Relaxed crystal structures

Yb2Pd3Ge5 (Ibam), relaxed in r2SCAN:
{"group": "Ibam", "cell": {"a": 10.27, "b": 11.941, "c": 6.038}, "sites": [["Yb", "8j", 0.2291, 0.3687, 0], ["Pd", "4a", 0, 0, 0.25], ["Pd", "8j", 0.11, 0.6416, 0], ["Ge", "4b", 0.5, 0, 0.25], ["Ge", "8g", 0, 0.2221, 0.25], ["Ge", "8j", 0.1592, 0.1039, 0]]}

Ba2Pd3Ge5 (Ibam), relaxed in r2SCAN:
{"group": "Ibam", "cell": {"a": 10.537, "b": 12.731, "c": 6.34}, "sites": [["Ba", "8j", 0.2411, 0.3726, 0], ["Pd", "4a", 0, 0, 0.25], ["Pd", "8j", 0.1145, 0.6312, 0], ["Ge", "4b", 0.5, 0, 0.25], ["Ge", "8g", 0, 0.242, 0.25], ["Ge", "8j", 0.1343, 0.1159, 0]]}

Ba2Ag3Ge5 (P-4m2), relaxed in r2SCAN:
{"group": "P-4m2", "cell": {"a": 4.666, "c": 10.626}, "sites": [["Ba", "2g", 0, 0.5, 0.2511], ["Ag", "1a", 0, 0, 0], ["Ag", "1b", 0.5, 0.5, 0], ["Ag", "1c", 0.5, 0.5, 0.5], ["Ge", "1d", 0, 0, 0.5], ["Ge", "2g", 0, 0.5, 0.8689], ["Ge", "2g", 0, 0.5, 0.6302]]}

Ba2Ag3Ge5 (P-4m2), relaxed in PBE:
{"group": "P-4m2", "cell": {"a": 4.687, "c": 10.77}, "sites": [["Ba", "2g", 0, 0.5, 0.2516], ["Ag", "1a", 0, 0, 0], ["Ag", "1b", 0.5, 0.5, 0], ["Ag", "1c", 0.5, 0.5, 0.5], ["Ge", "1d", 0, 0, 0.5], ["Ge", "2g", 0, 0.5, 0.8702], ["Ge", "2g", 0, 0.5, 0.6305]]}

Na2Pd3Ge5 (Ibam), relaxed in r2SCAN:
{"group": "Ibam", "cell": {"a": 9.948, "b": 12.952, "c": 5.753}, "sites": [["Na", "8j", 0.2301, 0.3544, 0], ["Pd", "4a", 0, 0, 0.25], ["Pd", "8j", 0.0896, 0.6432, 0], ["Ge", "4b", 0.5, 0, 0.25], ["Ge", "8g", 0, 0.2094, 0.25], ["Ge", "8j", 0.1676, 0.0982, 0]]}

Ba2Ag3Ge5 (P42/mcm), relaxed in r2SCAN:
{"group": "P4_2/mcm", "cell": {"a": 6.571, "c": 10.71}, "sites": [["Ba", "4j", 0.2507, 0.2507, 0.5], ["Ag", "2d", 0.5, 0.5, 0.25], ["Ag", "4e", 0, 0.5, 0.25], ["Ge", "2b", 0, 0, 0.25], ["Ge", "8o", 0.2449, 0.2449, 0.1193]]}

Sr2Ag3Ge5 (P-4m2), relaxed in r2SCAN:
{"group": "P-4m2", "cell": {"a": 4.508, "c": 10.745}, "sites": [["Sr", "2g", 0, 0.5, 0.2473], ["Ag", "1a", 0, 0, 0], ["Ag", "1b", 0.5, 0.5, 0], ["Ag", "1c", 0.5, 0.5, 0.5], ["Ge", "1d", 0, 0, 0.5], ["Ge", "2g", 0, 0.5, 0.865], ["Ge", "2g", 0, 0.5, 0.6349]]}

Ba2Au3Ge5 (P4mm), relaxed in r2SCAN:
{"group": "P4mm", "cell": {"a": 4.673, "c": 10.484}, "sites": [["Ba", "1a", 0, 0, 0.25], ["Ba", "1b", 0.5, 0.5, 0.7493], ["Au", "2c", 0.5, 0, -0.0031], ["Au", "1a", 0, 0, 0.6128], ["Ge", "2c", 0.5, 0, 0.4981], ["Ge", "1b", 0.5, 0.5, 0.1187], ["Ge", "1b", 0.5, 0.5, 0.3693], ["Ge", "1a", 0, 0, 0.8699]]}

Ba2Au3Ge5 (Ibam), relaxed in r2SCAN:
{"group": "Ibam", "cell": {"a": 10.579, "b": 13.124, "c": 6.555}, "sites": [["Ba", "8j", 0.2459, 0.3773, 0], ["Au", "4a", 0, 0, 0.25], ["Au", "8j", 0.1208, 0.6299, 0], ["Ge", "4b", 0.5, 0, 0.25], ["Ge", "8g", 0, 0.2443, 0.25], ["Ge", "8j", 0.1295, 0.1252, 0]]}

Sr2Au3Ge5 (Ibam), relaxed in PBE:
{"group": "Ibam", "cell": {"a": 10.792, "b": 12.812, "c": 6.454}, "sites": [["Sr", "8j", 0.2479, 0.3785, 0], ["Au", "4a", 0, 0, 0.25], ["Au", "8j", 0.1305, 0.6308, 0], ["Ge", "4b", 0.5, 0, 0.25], ["Ge", "8g", 0, 0.2455, 0.25], ["Ge", "8j", 0.1328, 0.1234, 0]]}

Ba2Ag3Ge5 (Ibam), relaxed in r2SCAN:
{"group": "Ibam", "cell": {"a": 10.845, "b": 13.174, "c": 6.451}, "sites": [["Ba", "8j", 0.2415, 0.3771, 0], ["Ag", "4a", 0, 0, 0.25], ["Ag", "8j", 0.1199, 0.6335, 0], ["Ge", "4b", 0.5, 0, 0.25], ["Ge", "8g", 0, 0.2356, 0.25], ["Ge", "8j", 0.1334, 0.1259, 0]]}

K2Au3Ge5 (Ibam), relaxed in PBE:
{"group": "Ibam", "cell": {"a": 10.829, "b": 13, "c": 6.491}, "sites": [["K", "8j", 0.2473, 0.3758, 0], ["Au", "4a", 0, 0, 0.25], ["Au", "8j", 0.1271, 0.629, 0], ["Ge", "4b", 0.5, 0, 0.25], ["Ge", "8g", 0, 0.2452, 0.25], ["Ge", "8j", 0.1303, 0.1246, 0]]}

Ra2Au3Ge5 (Ibam), relaxed in r2SCAN:
{"group": "Ibam", "cell": {"a": 10.665, "b": 13.358, "c": 6.646}, "sites": [["Ra", "8j", 0.2482, 0.3778, 0], ["Au", "4a", 0, 0, 0.25], ["Au", "8j", 0.1196, 0.6288, 0], ["Ge", "4b", 0.5, 0, 0.25], ["Ge", "8g", 0, 0.2469, 0.25], ["Ge", "8j", 0.1249, 0.1278, 0]]}
